Relaxed structures: P-6m2 TaN(10-10) on F-43m HoNiSb(100)

5 cells of TaN(10-10) on 2 of HoNiSb(100), with [2-423] along [001]; the film is strained by −2.6% and −4.3% in the plane and +1.7% along its normal. The learned potential PET-MAD placed the film on the substrate, for up to three pairs of terminations. DFT then relaxed up to 6 Å on each side of the interface, with the rest of the substrate held and the rest of the film rigid, and the same atoms of each slab alone.

The interface (16 Ho, 25 N, 16 Ni, 16 Sb and 25 Ta atoms), relaxed in r2SCAN+rVV10:
98
Lattice="4.4356 4.4356 0 -4.4356 4.4356 0 0 0 50.4" pbc="T T F"
Ni 0.001 6.656 6.696
Ho -2.135 2.221 7.894
Ho 2.132 2.222 7.894
Sb -0.003 4.449 7.86
Sb -0.002 8.863 7.857
Ni -2.217 4.439 9.474
Ni 2.217 4.438 9.475
Sb -2.212 2.218 11.04
Sb 2.208 2.219 11.04
Ho -0.002 4.443 11.041
Ho -0.001 8.865 11.041
Ni 0 2.218 12.62
Ni 0 6.653 12.62
Sb 0 0 14.188
Ho -2.218 2.218 14.188
Ho 2.218 2.218 14.188
Sb 0 4.436 14.188
Ni -2.218 4.436 15.756
Ni 2.218 4.436 15.756
Ho 0 0 17.324
Sb -2.218 2.218 17.324
Sb 2.218 2.218 17.324
Ho 0 4.436 17.324
Ni 0 2.218 18.893
Ni 0 6.653 18.893
Sb 0 0 20.461
Ho -2.218 2.218 20.461
Ho 2.218 2.218 20.461
Sb 0 4.436 20.461
Ni -2.218 4.436 22.029
Ni 2.218 4.436 22.029
Ho 0 0 23.598
Sb -2.218 2.218 23.598
Sb 2.218 2.218 23.598
Ho 0 4.436 23.598
Ni 0 2.218 25.166
Ni 0 6.653 25.166
Ho -2.21 2.226 26.678
Ho -2.225 6.643 26.677
Sb 0.005 4.453 26.813
Sb -0.004 8.851 26.813
Ni 2.219 4.434 28.324
Ni -2.216 4.433 28.376
Sb -2.059 2.189 29.695
Sb 2.064 2.242 29.694
Ho -0.012 4.752 30.211
Ho 0.017 8.549 30.212
Ni 0.004 2.215 31.185
N -0.433 5.298 32.535
N 0.442 8.002 32.535
N 1.277 1.764 32.641
N -1.267 2.664 32.642
N 2.223 4.432 32.604
Ta -2.213 4.432 33.319
Ta 1.337 6.208 33.27
Ta -1.328 7.092 33.271
Ta -0.457 0.869 33.389
Ta 0.467 3.559 33.389
N 0.005 6.65 35.015
N 1.785 3.101 35.059
N -0.886 3.995 35.057
N -3.541 4.869 35.057
N 2.66 5.763 35.06
Ta 0.005 2.214 35.942
Ta -2.659 3.1 35.914
Ta 3.552 3.98 35.928
Ta 0.893 4.884 35.928
Ta -1.768 5.764 35.914
N 1.335 1.771 37.638
N -1.326 2.658 37.638
N 2.222 4.432 37.638
N -0.439 5.319 37.638
N 0.448 7.981 37.638
Ta -0.439 0.883 38.513
Ta 0.448 3.544 38.513
Ta -2.213 4.431 38.513
Ta 1.335 6.205 38.513
Ta -1.326 7.093 38.513
N 1.777 3.099 40.212
N -0.884 3.986 40.212
N -3.546 4.873 40.212
N 2.664 5.76 40.212
N 0.003 6.647 40.212
Ta 0.006 2.212 41.085
Ta -2.655 3.099 41.085
Ta 3.554 3.986 41.085
Ta 0.893 4.873 41.085
Ta -1.768 5.76 41.085
N 1.335 1.77 42.776
N -1.326 2.658 42.776
N 2.222 4.432 42.776
N -0.439 5.319 42.776
N 0.448 7.98 42.776
Ta -0.438 0.884 43.674
Ta 0.449 3.545 43.674
Ta -2.212 4.432 43.674
Ta 1.336 6.206 43.674
Ta -1.325 7.093 43.674

The strained slab of P-6m2 TaN(10-10) alone (25 N and 25 Ta atoms), relaxed in r2SCAN+rVV10:
50
Lattice="4.4356 4.4356 0 -4.4356 4.4356 0 0 0 25.6" pbc="T T F"
N 1.337 1.77 7.271
N -1.324 2.657 7.271
N 2.224 4.431 7.271
N -0.437 5.318 7.271
N 0.45 7.98 7.271
Ta -0.437 0.883 7.921
Ta 0.45 3.544 7.921
Ta -2.211 4.431 7.921
Ta 1.337 6.206 7.921
Ta -1.324 7.093 7.921
N 1.78 3.1 9.681
N -0.881 3.988 9.681
N -3.542 4.875 9.681
N 2.668 5.762 9.681
N 0.006 6.649 9.681
Ta 0.006 2.213 10.555
Ta -2.655 3.1 10.555
Ta 3.555 3.988 10.555
Ta 0.893 4.875 10.555
Ta -1.768 5.762 10.555
N 1.337 1.771 12.273
N -1.325 2.658 12.273
N 2.224 4.432 12.273
N -0.437 5.319 12.273
N 0.45 7.981 12.273
Ta -0.437 0.883 13.148
Ta 0.45 3.544 13.148
Ta -2.211 4.431 13.148
Ta 1.337 6.205 13.148
Ta -1.324 7.092 13.148
N 1.779 3.098 14.847
N -0.883 3.986 14.847
N -3.544 4.873 14.847
N 2.666 5.76 14.847
N 0.004 6.647 14.847
Ta 0.008 2.211 15.72
Ta -2.654 3.099 15.72
Ta 3.556 3.986 15.72
Ta 0.895 4.873 15.72
Ta -1.767 5.76 15.72
N 1.337 1.77 17.411
N -1.325 2.657 17.411
N 2.224 4.432 17.411
N -0.437 5.319 17.411
N 0.45 7.98 17.411
Ta -0.436 0.883 18.309
Ta 0.451 3.545 18.309
Ta -2.211 4.432 18.309
Ta 1.338 6.206 18.309
Ta -1.323 7.093 18.309
